Relaxed structures from a DFT study of TaF5 adsorbed on bare Mo(110)

They can include metastable forms and reference structures, such as a clean host or a free molecule. Learned potentials proposed many of the starting structures, and made any amorphous part.

A slab (F5Mo64Ta), relaxed in r2SCAN+rVV10 with the first 32 atoms held:
70
Lattice="10.8912 0 0 -3.6304 10.2683 0 0 0 28" pbc="T T F"
Mo 0.908 1.284 5
Mo 3.63 1.284 5
Mo 6.353 1.284 5
Mo 9.076 1.284 5
Mo 0 3.851 5
Mo 2.723 3.851 5
Mo 5.446 3.851 5
Mo 8.168 3.851 5
Mo -0.908 6.418 5
Mo 1.815 6.418 5
Mo 4.538 6.418 5
Mo 7.261 6.418 5
Mo -1.815 8.985 5
Mo 0.908 8.985 5
Mo 3.63 8.985 5
Mo 6.353 8.985 5
Mo 0 0 7.223
Mo 2.723 0 7.223
Mo 5.446 0 7.223
Mo 8.168 0 7.223
Mo -0.908 2.567 7.223
Mo 1.815 2.567 7.223
Mo 4.538 2.567 7.223
Mo 7.261 2.567 7.223
Mo -1.815 5.134 7.223
Mo 0.908 5.134 7.223
Mo 3.63 5.134 7.223
Mo 6.353 5.134 7.223
Mo -2.723 7.701 7.223
Mo 0 7.701 7.223
Mo 2.723 7.701 7.223
Mo 5.446 7.701 7.223
Mo 3.595 1.255 9.411
Mo 7.271 6.429 9.45
Mo 0.921 8.977 9.444
Mo 3.632 8.986 9.447
Mo 0.894 1.292 9.454
Mo 6.344 1.291 9.459
Mo 9.06 1.299 9.463
Mo 0.006 3.841 9.453
Mo 2.725 3.842 9.473
Mo 8.159 3.849 9.47
Mo 5.455 3.857 9.455
Mo -0.903 6.411 9.455
Mo 1.827 6.41 9.451
Mo 4.546 6.411 9.461
Mo -1.821 8.973 9.467
Mo 6.349 8.991 9.456
Mo -0.907 10.232 11.525
Mo -0.005 0.018 11.586
Mo 8.168 0.006 11.58
Mo 4.528 2.486 11.573
Mo -0.874 2.567 11.588
Mo -1.786 5.135 11.572
Mo 0.915 5.144 11.579
Mo 6.39 5.17 11.615
Mo -2.721 7.715 11.569
Mo 0.019 7.689 11.588
Mo 2.718 7.721 11.583
Mo 5.452 7.738 11.569
Mo 1.829 10.225 11.593
Mo 1.799 2.614 11.656
Mo 7.261 2.551 11.717
Mo 3.608 5.19 11.659
F 3.217 2.497 13.388
F 6.303 5.127 13.805
F 7.068 2.76 13.906
Ta 5.2 3.478 13.855
F 3.827 4.91 13.882
F 4.889 2.343 15.313

A slab (F5Mo64Ta), relaxed in rev-vdW-DF2 with the first 32 atoms held:
70
Lattice="10.9054 0 0 -3.6351 10.2817 0 0 0 28.0364" pbc="T T F"
Mo 0.909 1.286 5.007
Mo 3.635 1.286 5.007
Mo 6.361 1.286 5.007
Mo 9.088 1.286 5.007
Mo 0 3.856 5.007
Mo 2.727 3.856 5.007
Mo 5.453 3.856 5.007
Mo 8.179 3.856 5.007
Mo -0.909 6.426 5.007
Mo 1.817 6.426 5.007
Mo 4.544 6.426 5.007
Mo 7.27 6.426 5.007
Mo -1.817 8.997 5.007
Mo 0.909 8.997 5.007
Mo 3.635 8.997 5.007
Mo 6.361 8.997 5.007
Mo 0 0 7.232
Mo 2.727 0 7.232
Mo 5.453 0 7.232
Mo 8.179 0 7.232
Mo -0.909 2.57 7.232
Mo 1.817 2.57 7.232
Mo 4.544 2.57 7.232
Mo 7.27 2.57 7.232
Mo -1.817 5.141 7.232
Mo 0.909 5.141 7.232
Mo 3.635 5.141 7.232
Mo 6.361 5.141 7.232
Mo -2.727 7.711 7.232
Mo 0 7.711 7.232
Mo 2.727 7.711 7.232
Mo 5.453 7.711 7.232
Mo 3.603 1.251 9.424
Mo 0.907 1.291 9.484
Mo 6.362 1.286 9.467
Mo 9.074 1.294 9.47
Mo -0.002 3.856 9.46
Mo 2.723 3.866 9.465
Mo 5.461 3.872 9.452
Mo 8.161 3.856 9.475
Mo -0.902 6.425 9.462
Mo 1.833 6.418 9.472
Mo 4.549 6.414 9.482
Mo 7.28 6.442 9.458
Mo -1.829 8.996 9.485
Mo 0.917 8.993 9.452
Mo 3.633 8.994 9.463
Mo 6.347 9.002 9.461
Mo 4.542 2.575 11.542
Mo 8.204 0.001 11.594
Mo 10.861 0.025 11.638
Mo 1.768 2.589 11.627
Mo 9.933 2.621 11.592
Mo -1.788 5.147 11.592
Mo 0.918 5.113 11.595
Mo 6.383 5.198 11.62
Mo -2.716 7.72 11.573
Mo -0.012 7.723 11.598
Mo 2.721 7.722 11.59
Mo 5.445 7.74 11.592
Mo -0.83 10.245 11.609
Mo 1.798 10.28 11.603
Mo 7.273 2.531 11.725
Mo 3.594 5.136 11.72
F 1.55 0.83 13.106
F 6.374 5.166 13.787
Ta 5.204 3.52 13.87
F 6.999 2.669 13.996
F 3.807 4.932 13.993
F 4.357 2.335 15.053

A slab (F5Mo64Ta), relaxed in vdW-DF2 with the first 32 atoms held:
70
Lattice="11.1831 0 0 -3.7277 10.5435 0 0 0 28.7504" pbc="T T F"
Mo 0.932 1.318 5.134
Mo 3.727 1.318 5.134
Mo 6.523 1.318 5.134
Mo 9.319 1.318 5.134
Mo 0 3.954 5.134
Mo 2.796 3.954 5.134
Mo 5.592 3.954 5.134
Mo 8.387 3.954 5.134
Mo -0.932 6.59 5.134
Mo 1.864 6.59 5.134
Mo 4.66 6.59 5.134
Mo 7.456 6.59 5.134
Mo -1.864 9.226 5.134
Mo 0.932 9.226 5.134
Mo 3.727 9.226 5.134
Mo 6.523 9.226 5.134
Mo 0 0 7.417
Mo 2.796 0 7.417
Mo 5.592 0 7.417
Mo 8.387 0 7.417
Mo -0.932 2.636 7.417
Mo 1.864 2.636 7.417
Mo 4.66 2.636 7.417
Mo 7.456 2.636 7.417
Mo -1.864 5.272 7.417
Mo 0.932 5.272 7.417
Mo 3.727 5.272 7.417
Mo 6.523 5.272 7.417
Mo -2.796 7.907 7.417
Mo 0 7.907 7.417
Mo 2.796 7.907 7.417
Mo 5.592 7.907 7.417
Mo 0.93 1.324 9.732
Mo 3.693 1.281 9.668
Mo 6.522 1.32 9.716
Mo 9.304 1.329 9.712
Mo -0.003 3.955 9.701
Mo 2.793 3.962 9.714
Mo 5.6 3.972 9.703
Mo 8.368 3.954 9.719
Mo -0.926 6.588 9.707
Mo 1.88 6.582 9.714
Mo 4.665 6.575 9.726
Mo 7.466 6.609 9.7
Mo -1.875 9.226 9.732
Mo 0.941 9.22 9.69
Mo 3.724 9.223 9.705
Mo 6.507 9.232 9.707
Mo 8.422 -0.001 11.894
Mo 11.11 0.02 11.938
Mo 1.807 2.668 11.923
Mo 4.666 2.658 11.858
Mo 10.18 2.695 11.893
Mo 0.948 5.237 11.893
Mo -1.836 5.28 11.886
Mo 6.547 5.339 11.912
Mo -2.784 7.918 11.868
Mo -0.016 7.92 11.896
Mo 2.79 7.921 11.884
Mo 5.584 7.929 11.886
Mo -0.824 10.49 11.91
Mo 1.833 10.542 11.896
Mo 7.473 2.577 12.021
Mo 3.666 5.276 12.016
F 1.6 0.843 13.411
F 6.521 5.271 14.133
Ta 5.33 3.598 14.255
F 7.144 2.723 14.373
F 3.906 5.022 14.374
F 4.46 2.375 15.432
